Relaxed structures: I41md TaP(001) on P63/mmc Mg(10-10)

15 cells of TaP(001) on 10 of Mg(10-10), with [3-10] along [0001]; the film is strained by −0.2% and −0.2% in the plane and +0.4% along its normal. The learned potential PET-MAD placed the film on the substrate, for up to three pairs of terminations. DFT then relaxed up to 6 Å on each side of the interface, with the rest of the substrate held and the rest of the film rigid, and the same atoms of each slab alone.

The interface (100 Mg, 75 P and 75 Ta atoms), relaxed in r2SCAN+rVV10:
250
Lattice="0 10.473 0 -15.7088 -5.2365 0 0 0 40.32" pbc="T T F"
Mg -12.571 -1.312 7.182
Mg -9.429 -1.312 7.182
Mg -6.287 -1.312 7.182
Mg -12.571 3.925 7.182
Mg -9.429 3.925 7.182
Mg -6.287 3.925 7.182
Mg -3.146 3.925 7.182
Mg -0.004 3.925 7.182
Mg -3.146 9.161 7.182
Mg -0.004 9.161 7.182
Mg -14.142 -3.93 7.945
Mg -14.142 1.307 7.945
Mg -11 1.307 7.945
Mg -7.858 1.307 7.945
Mg -4.717 1.307 7.945
Mg -1.575 1.307 7.945
Mg -11 6.543 7.945
Mg -7.858 6.543 7.945
Mg -4.717 6.543 7.945
Mg -1.575 6.543 7.945
Mg -14.141 -1.31 9.872
Mg -10.999 -1.31 9.872
Mg -7.857 -1.31 9.872
Mg -4.716 -1.31 9.872
Mg -14.141 3.926 9.872
Mg -10.999 3.926 9.872
Mg -7.857 3.926 9.872
Mg -4.716 3.926 9.872
Mg -1.574 3.927 9.872
Mg -1.574 9.163 9.872
Mg -12.569 -3.927 10.724
Mg -12.569 1.31 10.724
Mg -9.427 1.31 10.724
Mg -6.285 1.31 10.724
Mg -3.144 1.31 10.724
Mg -0.002 1.31 10.724
Mg -9.427 6.546 10.724
Mg -6.285 6.546 10.724
Mg -3.144 6.546 10.724
Mg -0.002 6.546 10.724
Mg -12.567 -1.309 12.578
Mg -9.425 -1.309 12.578
Mg -6.284 -1.309 12.578
Mg -12.567 3.927 12.578
Mg -9.425 3.927 12.578
Mg -6.284 3.927 12.578
Mg -3.142 3.927 12.578
Mg 0 3.927 12.578
Mg -3.142 9.164 12.578
Mg 0 9.164 12.578
Mg -14.138 -3.927 13.485
Mg -14.138 1.309 13.485
Mg -10.996 1.309 13.485
Mg -7.854 1.309 13.485
Mg -4.713 1.309 13.485
Mg -1.571 1.309 13.485
Mg -10.996 6.546 13.485
Mg -7.854 6.546 13.485
Mg -4.713 6.546 13.485
Mg -1.571 6.546 13.485
Mg -14.223 3.894 15.113
Mg -1.425 3.841 15.219
Mg -4.631 3.887 15.206
Mg -14.002 -1.259 15.338
Mg -7.817 4.017 15.357
Mg -11.012 4.074 15.429
Mg -1.734 9.086 15.406
Mg -4.804 -1.181 15.478
Mg -10.918 -1.317 15.612
Mg -7.91 -1.151 15.884
Mg -12.457 1.428 15.91
Mg -6.271 6.784 15.98
Mg -0.161 6.582 16.078
Mg -0.068 0.94 16.153
Mg -9.477 1.55 16.221
Mg -3.208 6.514 16.174
Mg -3.203 1.23 16.295
Mg -9.309 6.461 16.427
Mg -12.582 -3.895 16.457
Mg -6.39 1.531 16.463
Mg -13.184 3.654 17.731
Mg -2.868 3.848 17.705
Mg -15.424 -2.068 17.79
Mg -5.851 4.644 17.757
Mg -14.056 0.647 18.035
Mg -11.629 1.606 18.932
Mg -8.204 3.618 18.911
Mg -9.969 -2.444 19.001
Mg -12.832 -1.646 18.959
Mg -5.875 -0.502 18.976
Mg -8.855 0.509 19.015
Mg -1.718 1.475 19.041
Mg -15.637 2.896 19.003
Mg -10.973 4.968 18.964
Mg -6.993 7.047 19.01
Mg -2.831 9.062 18.952
Mg -14.32 -4.536 19.054
Mg -4.861 2.383 19.065
Mg -0.883 5.275 19.081
Mg -3.816 6.177 19.116
Ta -15.3 -2.459 20.891
Ta -14.249 0.651 20.926
Ta -13.203 3.784 20.857
Ta -2.746 3.799 20.879
Ta -5.896 4.814 20.866
Ta -9.016 5.868 20.942
Ta -12.136 -3.558 20.963
Ta -7.956 -1.46 21.001
Ta -11.077 -0.419 20.978
Ta -3.782 0.627 21.004
Ta -6.928 1.684 20.97
Ta -10.03 2.733 20.976
Ta -4.84 8.012 21.02
Ta -0.669 10.081 21.005
Ta -1.728 6.998 21.061
P -14.253 -4.581 21.794
P -10.053 -2.518 21.835
P -13.205 -1.45 21.794
P -9.006 0.639 21.843
P -12.157 1.699 21.783
P -1.683 1.735 21.81
P -15.277 2.751 21.81
P -4.825 2.751 21.806
P -7.955 3.789 21.811
P -11.118 4.818 21.801
P -0.652 4.854 21.8
P -3.816 5.862 21.822
P -6.92 6.896 21.819
P -5.884 -0.383 21.857
P -2.751 9.055 21.881
Ta -11.641 -1.975 23.725
Ta -14.779 -0.926 23.712
Ta -10.595 1.173 23.728
Ta -0.115 1.173 23.72
Ta -13.724 2.22 23.716
Ta -3.26 2.225 23.725
Ta -6.399 3.265 23.726
Ta -9.541 4.312 23.725
Ta -12.681 5.363 23.714
Ta -2.213 5.358 23.724
Ta -5.358 6.402 23.735
Ta -8.493 7.446 23.737
Ta -1.155 8.506 23.747
Ta -4.312 -0.916 23.765
Ta -7.449 0.124 23.753
P -13.732 -3.018 24.676
P -6.404 -1.976 24.69
P -9.549 -0.926 24.685
P -12.688 0.123 24.676
P -2.207 0.133 24.688
P -5.354 1.181 24.689
P -8.498 2.222 24.684
P -11.637 3.267 24.677
P -1.161 3.269 24.677
P -14.77 4.315 24.679
P -4.306 4.312 24.681
P -7.448 5.354 24.683
P -10.592 6.403 24.681
P -0.111 6.405 24.678
P -3.256 7.451 24.688
Ta -14.254 -4.589 26.572
Ta -10.065 -2.495 26.572
Ta -13.207 -1.447 26.572
Ta -5.876 -0.4 26.572
Ta -9.018 0.647 26.572
Ta -12.16 1.695 26.572
Ta -1.687 1.695 26.572
Ta -15.301 2.742 26.572
Ta -4.829 2.742 26.572
Ta -7.971 3.789 26.572
Ta -11.112 4.836 26.572
Ta -0.64 4.836 26.572
Ta -3.781 5.884 26.572
Ta -6.923 6.931 26.572
Ta -2.734 9.026 26.572
P -12.159 -3.541 27.521
P -15.301 -2.494 27.521
P -7.97 -1.447 27.521
P -11.112 -0.399 27.521
P -14.254 0.648 27.521
P -3.781 0.648 27.521
P -6.923 1.695 27.521
P -10.065 2.743 27.521
P -13.207 3.79 27.521
P -2.734 3.79 27.521
P -5.876 4.837 27.521
P -9.018 5.884 27.521
P -1.687 6.932 27.521
P -4.829 7.979 27.521
P -0.639 10.074 27.521
Ta -13.732 -3.027 29.397
Ta -6.401 -1.98 29.397
Ta -9.543 -0.932 29.397
Ta -12.685 0.115 29.397
Ta -2.212 0.115 29.397
Ta -5.354 1.162 29.397
Ta -8.496 2.21 29.397
Ta -11.638 3.257 29.397
Ta -1.165 3.257 29.397
Ta -14.78 4.304 29.397
Ta -4.307 4.304 29.397
Ta -7.449 5.352 29.397
Ta -10.591 6.399 29.397
Ta -0.118 6.399 29.397
Ta -3.26 7.446 29.397
P -11.637 -1.98 30.367
P -14.779 -0.933 30.367
P -4.306 -0.933 30.367
P -7.448 0.114 30.367
P -10.59 1.162 30.367
P -0.117 1.162 30.367
P -13.732 2.209 30.367
P -3.259 2.209 30.367
P -6.401 3.256 30.367
P -9.543 4.304 30.367
P -12.684 5.351 30.367
P -2.212 5.351 30.367
P -5.354 6.398 30.367
P -8.495 7.446 30.367
P -1.165 8.493 30.367
Ta -12.159 -3.553 32.307
Ta -15.301 -2.505 32.307
Ta -7.97 -1.458 32.307
Ta -11.112 -0.411 32.307
Ta -14.254 0.637 32.307
Ta -3.781 0.637 32.307
Ta -6.923 1.684 32.307
Ta -10.065 2.731 32.307
Ta -13.207 3.779 32.307
Ta -2.734 3.779 32.307
Ta -5.876 4.826 32.307
Ta -9.018 5.873 32.307
Ta -1.687 6.92 32.307
Ta -4.829 7.968 32.307
Ta -0.639 10.062 32.307
P -14.257 -4.598 33.226
P -10.068 -2.503 33.226
P -13.21 -1.456 33.226
P -5.879 -0.409 33.226
P -9.021 0.638 33.226
P -12.162 1.686 33.226
P -1.69 1.686 33.226
P -15.304 2.733 33.226
P -4.832 2.733 33.226
P -7.973 3.78 33.226
P -11.115 4.828 33.226
P -0.643 4.828 33.226
P -3.784 5.875 33.226
P -6.926 6.922 33.226
P -2.737 9.017 33.226

The strained slab of I41md TaP(001) alone (75 P and 75 Ta atoms), relaxed in r2SCAN+rVV10:
150
Lattice="0 10.473 0 -15.7088 -5.2365 0 0 0 25.6" pbc="T T F"
Ta -12.162 -3.548 6.614
Ta -15.303 -2.501 6.614
Ta -7.973 -1.452 6.614
Ta -11.114 -0.405 6.614
Ta -14.256 0.642 6.614
Ta -3.783 0.642 6.613
Ta -6.925 1.69 6.613
Ta -10.067 2.737 6.613
Ta -13.209 3.784 6.613
Ta -2.737 3.783 6.613
Ta -5.878 4.83 6.614
Ta -9.02 5.878 6.613
Ta -1.689 6.926 6.614
Ta -4.831 7.973 6.614
Ta -0.642 10.068 6.613
P -14.256 -4.595 7.435
P -10.067 -2.5 7.434
P -13.209 -1.453 7.434
P -5.878 -0.405 7.434
P -9.02 0.642 7.435
P -12.162 1.689 7.435
P -1.689 1.689 7.435
P -15.303 2.737 7.435
P -4.831 2.736 7.435
P -7.973 3.784 7.435
P -11.114 4.831 7.435
P -0.642 4.831 7.434
P -3.784 5.878 7.434
P -6.925 6.925 7.434
P -2.736 9.02 7.435
Ta -11.638 -1.977 9.344
Ta -14.78 -0.93 9.344
Ta -4.308 -0.929 9.345
Ta -7.449 0.118 9.345
Ta -10.591 1.165 9.345
Ta -0.118 1.165 9.345
Ta -13.733 2.212 9.345
Ta -3.26 2.212 9.345
Ta -6.402 3.26 9.345
Ta -9.544 4.307 9.345
Ta -12.685 5.354 9.345
Ta -2.213 5.354 9.344
Ta -5.355 6.402 9.344
Ta -8.496 7.449 9.344
Ta -1.166 8.496 9.345
P -13.733 -3.024 10.309
P -6.402 -1.977 10.309
P -9.544 -0.929 10.309
P -12.685 0.118 10.309
P -2.213 0.118 10.309
P -5.355 1.165 10.309
P -8.496 2.212 10.309
P -11.638 3.26 10.309
P -1.166 3.26 10.309
P -14.78 4.307 10.309
P -4.307 4.307 10.309
P -7.449 5.354 10.309
P -10.591 6.402 10.309
P -0.118 6.402 10.309
P -3.26 7.449 10.309
Ta -14.256 -4.595 12.195
Ta -10.067 -2.5 12.195
Ta -13.209 -1.453 12.195
Ta -5.878 -0.406 12.195
Ta -9.02 0.642 12.195
Ta -12.162 1.689 12.195
Ta -1.689 1.689 12.195
Ta -15.303 2.736 12.195
Ta -4.831 2.736 12.195
Ta -7.973 3.783 12.195
Ta -11.114 4.831 12.195
Ta -0.642 4.831 12.195
Ta -3.784 5.878 12.195
Ta -6.926 6.925 12.195
Ta -2.736 9.02 12.195
P -12.162 -3.547 13.144
P -15.303 -2.5 13.144
P -7.973 -1.452 13.144
P -11.114 -0.405 13.144
P -14.256 0.642 13.144
P -3.784 0.642 13.144
P -6.925 1.69 13.144
P -10.067 2.737 13.144
P -13.209 3.784 13.144
P -2.736 3.784 13.144
P -5.878 4.831 13.144
P -9.02 5.879 13.144
P -1.689 6.926 13.144
P -4.831 7.973 13.144
P -0.642 10.068 13.144
Ta -13.735 -3.033 15.02
Ta -6.404 -1.985 15.02
Ta -9.546 -0.938 15.02
Ta -12.687 0.109 15.02
Ta -2.215 0.109 15.02
Ta -5.356 1.157 15.02
Ta -8.498 2.204 15.02
Ta -11.64 3.251 15.02
Ta -1.167 3.251 15.02
Ta -14.782 4.299 15.02
Ta -4.309 4.299 15.02
Ta -7.451 5.346 15.02
Ta -10.593 6.393 15.02
Ta -0.12 6.393 15.02
Ta -3.262 7.441 15.02
P -11.639 -1.986 15.991
P -14.781 -0.939 15.991
P -4.309 -0.939 15.991
P -7.45 0.109 15.991
P -10.592 1.156 15.991
P -0.119 1.156 15.991
P -13.734 2.203 15.991
P -3.261 2.203 15.991
P -6.403 3.251 15.991
P -9.545 4.298 15.991
P -12.687 5.345 15.991
P -2.214 5.345 15.991
P -5.356 6.393 15.991
P -8.498 7.44 15.991
P -1.167 8.487 15.991
Ta -12.162 -3.558 17.93
Ta -15.303 -2.511 17.93
Ta -7.973 -1.464 17.93
Ta -11.114 -0.416 17.93
Ta -14.256 0.631 17.93
Ta -3.784 0.631 17.93
Ta -6.925 1.678 17.93
Ta -10.067 2.726 17.93
Ta -13.209 3.773 17.93
Ta -2.736 3.773 17.93
Ta -5.878 4.82 17.93
Ta -9.02 5.867 17.93
Ta -1.689 6.915 17.93
Ta -4.831 7.962 17.93
Ta -0.642 10.057 17.93
P -14.259 -4.604 18.849
P -10.07 -2.509 18.849
P -13.212 -1.462 18.849
P -5.881 -0.415 18.849
P -9.023 0.633 18.849
P -12.165 1.68 18.849
P -1.692 1.68 18.849
P -15.306 2.727 18.849
P -4.834 2.727 18.849
P -7.976 3.775 18.849
P -11.117 4.822 18.849
P -0.645 4.822 18.849
P -3.787 5.869 18.849
P -6.928 6.916 18.849
P -2.739 9.011 18.849
